Relaxed surfaces of KSrRuTiO6 (Pmmm)

Miller indices refer to the conventional cell with roughly a = 5.5 Å, b = 5.5 Å, c = 3.9 Å. A slab's termination, or an adsorbate's site, needn't be the most stable one. Unless it was free, the lattice is the bulk crystal's, which may come from another functional.

A (101) slab (8 K, 48 O, 8 Ru, 8 Sr and 8 Ti atoms), relaxed in r2SCAN with the first 24 atoms held:
80
Lattice="6.7553 0 0 0 11.062 0 0 0 28.2631" pbc="T T F"
O 5.618 1.414 12.485
O 5.618 4.117 12.485
O 5.618 6.945 12.485
O 5.618 9.648 12.485
O 3.414 0 13.308
Ti 0.037 2.765 13.308
Sr 3.414 2.765 13.308
O 3.414 5.531 13.308
Ti 0.037 8.296 13.308
Sr 3.414 8.296 13.308
O 1.21 1.414 14.132
O 1.21 4.117 14.132
O 1.21 6.945 14.132
O 1.21 9.648 14.132
Ru 2.3 0 14.896
K 5.678 0 14.896
O 5.678 2.765 14.896
Ru 2.3 5.531 14.896
K 5.678 5.531 14.896
O 5.678 8.296 14.896
O 3.391 1.414 15.661
O 3.391 4.117 15.661
O 3.391 6.945 15.661
O 3.391 9.648 15.661
O 6.212 0.199 7.072
O 6.213 5.73 7.072
K 3.488 5.514 8.177
K 3.487 11.045 8.177
Ru 0.123 5.521 8.612
Ru 0.122 11.052 8.611
O 3.596 2.737 8.705
O 3.597 8.268 8.706
O 1.123 4.11 9.129
O 1.124 9.641 9.128
O 0.983 1.462 9.36
O 0.984 6.993 9.36
Ti 2.459 2.733 10.021
O 5.562 5.42 10.001
Ti 2.459 8.264 10.021
O 5.562 10.95 10.001
Sr 5.71 2.765 10.249
Sr 5.71 8.296 10.249
O 3.415 1.382 10.976
O 3.397 4.128 10.987
O 3.414 6.913 10.976
O 3.397 9.658 10.987
Ru 4.511 5.524 11.746
Ru 4.511 11.055 11.746
K 1.16 0.001 11.762
O 1.098 2.793 11.754
K 1.16 5.532 11.762
O 1.098 8.324 11.754
Sr 1.141 2.766 16.421
Ti 4.584 2.765 16.421
Sr 1.141 8.297 16.421
Ti 4.584 8.296 16.421
O 1.228 0.001 16.491
O 1.228 5.532 16.491
O 5.715 1.435 17.314
O 5.715 4.096 17.315
O 5.715 6.966 17.314
O 5.715 9.627 17.315
K 3.391 0 18.082
O 3.39 2.766 18.063
K 3.391 5.531 18.082
O 3.39 8.297 18.063
Ru 6.715 0 18.188
Ru 6.715 5.531 18.188
O 1.059 1.382 19.038
O 1.059 4.149 19.038
O 1.059 6.913 19.038
O 1.059 9.68 19.038
Ti 2.228 2.766 19.46
Ti 2.228 8.297 19.46
O 5.572 0.001 19.583
Sr 5.5 2.765 19.641
O 5.572 5.532 19.583
Sr 5.5 8.296 19.641
O 3.337 2.765 20.768
O 3.337 8.296 20.768

A (011) slab (8 K, 48 O, 8 Ru, 8 Sr and 8 Ti atoms), relaxed in r2SCAN:
80
Lattice="6.7556 0 0 0 11.0612 0 0 0 28.2634" pbc="T T F"
K 3.131 8.043 7.55
O 2.891 5.44 7.797
O 4.242 10.297 7.848
Ti 6.475 2.769 7.967
O 5.356 4.07 8.179
O 5.814 1.211 8.412
O 5.412 6.635 8.628
O 1.029 2.995 9.1
Ru 4.152 5.471 9.064
O 1.08 8.479 9.334
Ru 4.39 0.027 9.375
Sr 0.886 5.663 9.414
Sr 1.076 11 9.532
O 3.235 1.381 9.804
O 3.149 6.89 10.06
O 3.306 4.214 10.231
O 3.21 9.845 10.322
Ti 2.116 8.285 10.777
O 5.607 10.962 10.781
K 5.495 8.222 10.852
Ti 2.192 2.842 11.018
K 5.524 2.785 10.992
O 5.577 5.474 11.007
O 1.068 1.319 11.593
O 1.07 4.166 11.694
O 1.036 6.862 11.688
O 1.029 9.704 11.789
O 3.268 2.675 12.436
Ru 6.642 5.544 12.514
Sr 3.317 5.573 12.473
O 3.312 8.23 12.587
Sr 3.26 11.027 12.606
Ru 6.679 11.027 12.57
O 5.477 1.325 13.258
O 5.524 4.175 13.368
O 5.525 6.852 13.371
O 5.512 9.724 13.387
O 0.996 0.048 14.11
K 1.056 2.757 14.142
K 1.024 8.287 14.121
Ti 4.343 8.288 14.064
Ti 4.492 2.758 14.2
O 1.084 5.578 14.154
O 3.31 1.322 14.892
O 3.323 4.194 14.877
O 3.312 9.705 14.896
O 3.359 6.856 15.005
Ru 2.193 0.013 15.749
O 5.524 2.7 15.677
Ru 2.156 5.496 15.694
Sr 5.575 5.496 15.658
Sr 5.518 0.043 15.79
O 5.567 8.206 15.828
O 1.051 4.173 16.475
O 1.044 1.331 16.576
O 1.01 9.697 16.57
O 1.012 6.85 16.671
Ti 6.643 8.372 17.246
K 3.312 8.316 17.271
O 3.259 11.005 17.257
K 3.341 2.691 17.412
Ti 6.72 2.754 17.486
O 3.229 5.431 17.483
O 5.625 4.315 17.941
O 5.53 9.744 18.033
O 5.687 1.359 18.204
O 5.601 6.912 18.46
Sr 1.004 5.469 18.731
Sr 1.194 0.133 18.849
O 1 2.948 18.93
Ru 4.445 5.558 18.888
O 1.051 8.526 19.164
Ru 4.683 11.002 19.199
O 3.424 1.105 19.635
O 3.021 6.741 19.852
O 3.48 9.601 20.085
Ti 2.36 8.3 20.296
O 4.593 4.766 20.415
O 5.945 10.971 20.467
K 5.705 2.512 20.713

A (101) slab (8 K, 48 O, 8 Ru, 8 Sr and 8 Ti atoms, net moment 2 μB), relaxed in r2SCAN with the first 30 atoms held:
80
Lattice="6.7553 0 0 0 11.062 0 0 0 27.4986" pbc="T T F"
O 3.391 1.414 11.72
O 3.391 4.117 11.72
O 3.391 6.945 11.72
O 3.391 9.648 11.72
O 1.187 0 12.544
Sr 1.187 2.765 12.544
Ti 4.564 2.765 12.544
O 1.187 5.531 12.544
Sr 1.187 8.296 12.544
Ti 4.564 8.296 12.544
O 5.738 1.414 13.367
O 5.738 4.117 13.367
O 5.738 6.945 13.367
O 5.738 9.648 13.367
Ru 0.073 0 14.132
K 3.451 0 14.132
O 3.451 2.765 14.132
Ru 0.073 5.531 14.132
K 3.451 5.531 14.132
O 3.451 8.296 14.132
O 1.163 1.414 14.896
O 1.163 4.117 14.896
O 1.163 6.945 14.896
O 1.163 9.648 14.896
O 5.715 0 15.719
Ti 2.337 2.765 15.719
Sr 5.715 2.765 15.719
O 5.715 5.531 15.719
Ti 2.337 8.296 15.719
Sr 5.715 8.296 15.719
K 1.362 0 7.383
K 1.314 5.531 7.408
O 1.445 2.766 7.944
O 1.445 8.296 7.944
O 5.719 4.045 8.064
O 5.719 7.017 8.064
O 5.631 1.597 8.199
Ru 4.819 5.531 8.21
O 5.631 9.465 8.199
Ru 4.872 0 8.27
O 3.254 0 9.216
O 3.309 5.531 9.204
Ti 0.281 2.735 9.271
Ti 0.281 8.327 9.271
Sr 3.45 2.722 9.497
Sr 3.45 8.34 9.497
O 1.168 1.398 10.217
O 1.177 4.149 10.2
O 1.177 6.913 10.2
O 1.168 9.664 10.217
O 5.593 2.794 10.84
O 5.593 8.268 10.84
Ru 2.296 0 11.004
Ru 2.261 5.531 11.024
K 5.716 0 11.131
K 5.705 5.531 11.124
O 3.439 4.08 16.544
O 3.439 6.982 16.544
O 3.435 1.389 16.553
O 3.435 9.673 16.553
O 1.121 2.765 17.245
O 1.121 8.297 17.245
Ru 4.492 5.531 17.436
K 1.156 0 17.508
Ru 4.516 0 17.453
K 1.155 5.531 17.47
O 5.53 1.398 18.148
O 5.53 9.664 18.148
O 5.521 4.086 18.175
O 5.521 6.976 18.175
Ti 0.129 2.822 18.798
O 3.414 5.531 18.845
Ti 0.129 8.24 18.798
O 3.443 0 18.882
Sr 3.255 2.761 18.962
Sr 3.255 8.301 18.962
O 1.047 1.618 19.798
O 1.173 3.867 19.782
O 1.173 7.195 19.782
O 1.047 9.444 19.798

A (101) slab (8 K, 48 O, 8 Ru, 8 Sr and 8 Ti atoms, net moment 1.9 μB), relaxed in r2SCAN with the first 30 atoms held:
80
Lattice="6.7553 0 0 0 11.062 0 0 0 27.4986" pbc="T T F"
O 3.391 1.414 11.72
O 3.391 4.117 11.72
O 3.391 6.945 11.72
O 3.391 9.648 11.72
O 1.187 0 12.544
Sr 1.187 2.765 12.544
Ti 4.564 2.765 12.544
O 1.187 5.531 12.544
Sr 1.187 8.296 12.544
Ti 4.564 8.296 12.544
O 5.738 1.414 13.367
O 5.738 4.117 13.367
O 5.738 6.945 13.367
O 5.738 9.648 13.367
Ru 0.073 0 14.132
K 3.451 0 14.132
O 3.451 2.765 14.132
Ru 0.073 5.531 14.132
K 3.451 5.531 14.132
O 3.451 8.296 14.132
O 1.163 1.414 14.896
O 1.163 4.117 14.896
O 1.163 6.945 14.896
O 1.163 9.648 14.896
O 5.715 0 15.719
Ti 2.337 2.765 15.719
Sr 5.715 2.765 15.719
O 5.715 5.531 15.719
Ti 2.337 8.296 15.719
Sr 5.715 8.296 15.719
K 1.327 0 7.388
K 1.317 5.531 7.4
O 1.444 2.767 7.941
O 1.444 8.295 7.941
O 5.67 1.549 8.141
O 5.692 4.013 8.104
O 5.692 7.049 8.104
O 5.67 9.513 8.141
Ru 4.827 5.531 8.229
Ru 4.844 0 8.25
O 3.264 0 9.194
O 3.286 5.531 9.2
Ti 0.284 2.757 9.275
Ti 0.284 8.305 9.275
Sr 3.444 2.752 9.501
Sr 3.444 8.31 9.501
O 1.172 1.393 10.21
O 1.173 4.142 10.205
O 1.173 6.92 10.205
O 1.172 9.669 10.21
O 5.59 2.773 10.823
O 5.59 8.289 10.823
Ru 2.279 0 11.02
Ru 2.269 5.531 11.024
K 5.711 0 11.131
K 5.707 5.531 11.128
O 3.441 1.42 16.537
O 3.442 4.103 16.537
O 3.442 6.959 16.537
O 3.441 9.642 16.537
O 1.127 2.765 17.231
O 1.127 8.297 17.231
Ru 4.507 0 17.438
Ru 4.503 5.531 17.437
K 1.153 0 17.498
K 1.153 5.531 17.493
O 5.545 1.419 18.145
O 5.545 9.643 18.145
O 5.545 4.106 18.153
O 5.545 6.956 18.153
O 3.438 0 18.846
Ti 0.139 2.776 18.792
O 3.435 5.531 18.842
Ti 0.139 8.286 18.792
Sr 3.273 2.762 18.949
Sr 3.273 8.3 18.949
O 1.134 1.647 19.777
O 1.162 3.88 19.769
O 1.162 7.182 19.769
O 1.134 9.415 19.777

A (110) slab (6 K, 36 O, 6 Ru, 6 Sr and 6 Ti atoms), relaxed in r2SCAN with the first 20 atoms held:
60
Lattice="7.7581 0 0 0 7.8217 0 0 0 25.4095" pbc="T T F"
O 0 0.058 11.72
O 3.879 0.058 11.72
Sr 1.94 1.956 11.705
Sr 5.819 1.956 11.705
O 0 3.853 11.691
O 3.879 3.853 11.691
K 1.94 5.866 11.705
K 5.819 5.866 11.705
O 0 1.941 13.603
O 3.879 1.941 13.603
Ru 0 0 13.661
O 1.94 0 13.661
Ru 3.879 0 13.661
O 5.819 0 13.661
Ti 0 3.911 13.661
O 1.94 3.911 13.661
Ti 3.879 3.911 13.661
O 5.819 3.911 13.661
O 0 5.881 13.719
O 3.879 5.881 13.719
K 1.94 1.987 7.651
K 5.819 1.987 7.651
O 0 7.645 7.749
O 3.879 7.645 7.749
O 0 4.077 7.791
O 3.879 4.077 7.791
Sr 1.94 5.903 7.991
Sr 5.819 5.903 7.991
Ti 0 0.05 9.543
Ti 3.879 0.05 9.543
O 1.94 0.017 9.714
O 5.819 0.017 9.714
O 0 1.979 9.706
O 3.879 1.979 9.706
Ru 0 3.932 9.676
O 1.94 3.912 9.716
Ru 3.879 3.932 9.676
O 5.819 3.912 9.716
O 0 5.856 9.738
O 3.879 5.856 9.738
K 1.94 1.94 15.681
K 5.819 1.94 15.681
O 0 4.001 15.703
O 3.879 4.001 15.703
Sr 1.94 5.864 15.673
Sr 5.819 5.864 15.673
O 0 7.777 15.695
O 3.879 7.777 15.695
Ru 0 3.862 17.542
Ru 3.879 3.862 17.542
Ti 0 7.742 17.508
Ti 3.879 7.742 17.508
O 1.94 3.967 17.647
O 5.819 3.967 17.647
O 0 5.87 17.603
O 3.879 5.87 17.603
O 1.94 7.808 17.705
O 5.819 7.808 17.705
O 0 2.037 17.754
O 3.879 2.037 17.754

A (210) slab (10 K, 60 O, 10 Ru, 10 Sr and 10 Ti atoms), relaxed in r2SCAN with the first 36 atoms held:
100
Lattice="7.7581 0 0 -3.879 12.3675 0 0 0 27.8354" pbc="T T F"
Ti 0 3.71 12.049
O 1.94 3.71 12.049
Ti 3.879 3.71 12.049
O 5.819 3.71 12.049
Sr -1.94 9.894 12.049
Sr 1.94 9.894 12.049
O 0 11.698 12.635
O 3.879 11.698 12.635
O 0 5.561 12.727
O 3.879 5.561 12.727
K 1.94 1.237 13.286
K 5.819 1.237 13.286
O -1.94 7.42 13.286
Ru 0 7.42 13.286
O 1.94 7.42 13.286
Ru 3.879 7.42 13.286
O 0 9.28 13.844
O 3.879 9.28 13.844
O 0 3.142 13.936
O 3.879 3.142 13.936
Sr 1.94 4.947 14.522
Sr 5.819 4.947 14.522
O -1.94 11.131 14.522
Ti 0 11.131 14.522
O 1.94 11.131 14.522
Ti 3.879 11.131 14.522
O 0 6.751 15.109
O 3.879 6.751 15.109
O 0 0.613 15.2
O 3.879 0.613 15.2
Ru 0 2.473 15.759
O 1.94 2.473 15.759
Ru 3.879 2.473 15.759
O 5.819 2.473 15.759
K -1.94 8.657 15.759
K 1.94 8.657 15.759
O 0 4.484 6.848
O 3.879 4.474 6.851
K -1.94 11.355 8.299
K 1.94 11.355 8.299
Ru 0 5.138 8.408
Ru 3.879 5.135 8.408
O 1.939 4.909 8.622
O 5.819 4.909 8.622
O 0 6.944 8.755
O 3.879 6.943 8.755
O 0 0.777 9.022
O 3.879 0.777 9.022
O -1.94 8.835 9.387
O 1.94 8.835 9.387
Sr 1.939 2.497 9.675
Sr 5.819 2.497 9.675
Ti 0 8.655 9.655
Ti 3.879 8.653 9.654
O 0 4.139 10.029
O 3.879 4.138 10.029
O 0 10.552 10.08
O 3.879 10.552 10.08
Ru 0 0.039 10.769
O 1.94 0.012 10.795
Ru 3.879 0.039 10.769
O 5.819 0.012 10.795
K -1.94 6.213 10.83
K 1.94 6.213 10.83
O 0 1.888 11.409
O 3.879 1.888 11.409
O 0 8.119 11.361
O 3.879 8.119 11.361
O 0 4.289 16.385
O 3.879 4.289 16.385
O 0 10.636 16.406
O 3.879 10.636 16.406
Sr -1.94 12.235 16.886
Sr 1.94 12.235 16.886
O 1.94 6.164 17.004
O 5.819 6.164 17.004
Ti 0 6.123 17.141
Ti 3.879 6.123 17.141
O 0 8.064 17.541
O 3.879 8.064 17.541
O 0 1.799 17.719
O 3.879 1.799 17.719
O -1.94 9.89 18.214
O 1.94 9.89 18.214
Ru 0 9.804 18.291
Ru 3.879 9.804 18.291
K 1.94 3.775 18.376
K 5.819 3.775 18.376
O 0 5.765 18.915
O 3.879 5.765 18.915
O 0 11.737 18.913
O 3.879 11.737 18.913
Ti 0 1.046 19.343
Ti 3.879 1.046 19.343
Sr -1.94 7.455 19.317
Sr 1.94 7.455 19.317
O 1.94 1.36 19.757
O 5.819 1.36 19.757
O 0 9.007 19.942
O 3.879 9.006 19.942

A (111) slab (8 K, 48 O, 8 Ru, 8 Sr and 8 Ti atoms), relaxed in r2SCAN:
80
Lattice="7.8217 0 0 -0.0005 11.0167 0 0 0 26.5965" pbc="T T F"
O 0.02 4.127 7.691
O 0.048 1.427 7.923
O 7.784 6.835 7.9
O 0.223 9.666 7.852
O 5.743 2.952 8.829
K 1.962 5.576 8.819
K 5.958 10.972 8.788
O 2.12 2.746 8.867
Ru 0.009 2.879 8.865
Ti 0.068 8.276 8.868
Sr 6.145 5.623 9.123
O 5.79 8.218 9.134
Sr 1.733 10.997 9.162
Ti 3.928 2.781 9.373
O 2.061 8.311 9.398
Ru 3.974 8.284 9.525
O 3.912 9.961 10.199
O 3.987 6.608 10.282
O 4.013 1.398 10.43
O 7.778 4.066 10.446
O 3.956 4.12 10.535
O 7.764 1.399 10.572
O 7.813 9.687 10.584
O 7.819 6.86 10.673
O 1.959 10.996 11.79
Ru 7.782 0.012 11.86
Sr 5.948 2.741 11.946
K 1.925 2.75 11.908
O 5.877 5.397 11.882
Ti 0.06 5.531 11.852
O 1.972 5.542 11.947
Ru 3.943 5.507 11.93
Ti 3.866 0.027 12.007
O 5.873 0.072 12.014
Sr 1.815 8.295 11.967
K 5.92 8.281 11.96
O 3.931 1.402 13.243
O 3.865 6.951 13.158
O 3.871 9.655 13.185
O 3.892 4.168 13.297
O 0.024 9.624 13.303
O 7.807 1.373 13.358
O 0.044 4.138 13.416
O 0.05 6.842 13.443
Ti 0.049 2.748 14.593
O 5.865 2.704 14.587
Sr 2.101 5.497 14.633
K 5.817 5.512 14.641
K 1.991 0.025 14.692
Sr 5.79 0.035 14.654
Ru 3.955 2.764 14.741
O 1.943 8.25 14.654
Ti 3.855 8.262 14.748
Ru 7.794 8.285 14.671
O 5.86 8.396 14.719
O 1.957 2.797 14.81
O 3.918 6.933 15.928
O 3.973 1.377 16.03
O 3.924 4.106 16.016
O 7.783 9.673 16.066
O 7.725 1.377 16.17
O 3.959 9.727 16.154
O 7.75 7.184 16.319
O 0.004 3.831 16.401
Ru 7.763 5.509 17.075
O 1.855 5.481 17.202
Ti 7.81 11.011 17.227
Sr 2.182 2.795 17.439
O 5.947 5.574 17.466
Sr 5.592 8.168 17.478
O 1.797 0.03 17.734
Ti 3.848 5.515 17.732
Ru 3.906 10.913 17.735
K 5.779 2.821 17.811
K 1.955 8.215 17.78
O 5.995 10.84 17.77
O 3.87 1.348 18.679
O 3.692 4.125 18.749
O 3.954 6.957 18.7
O 3.896 9.664 18.909
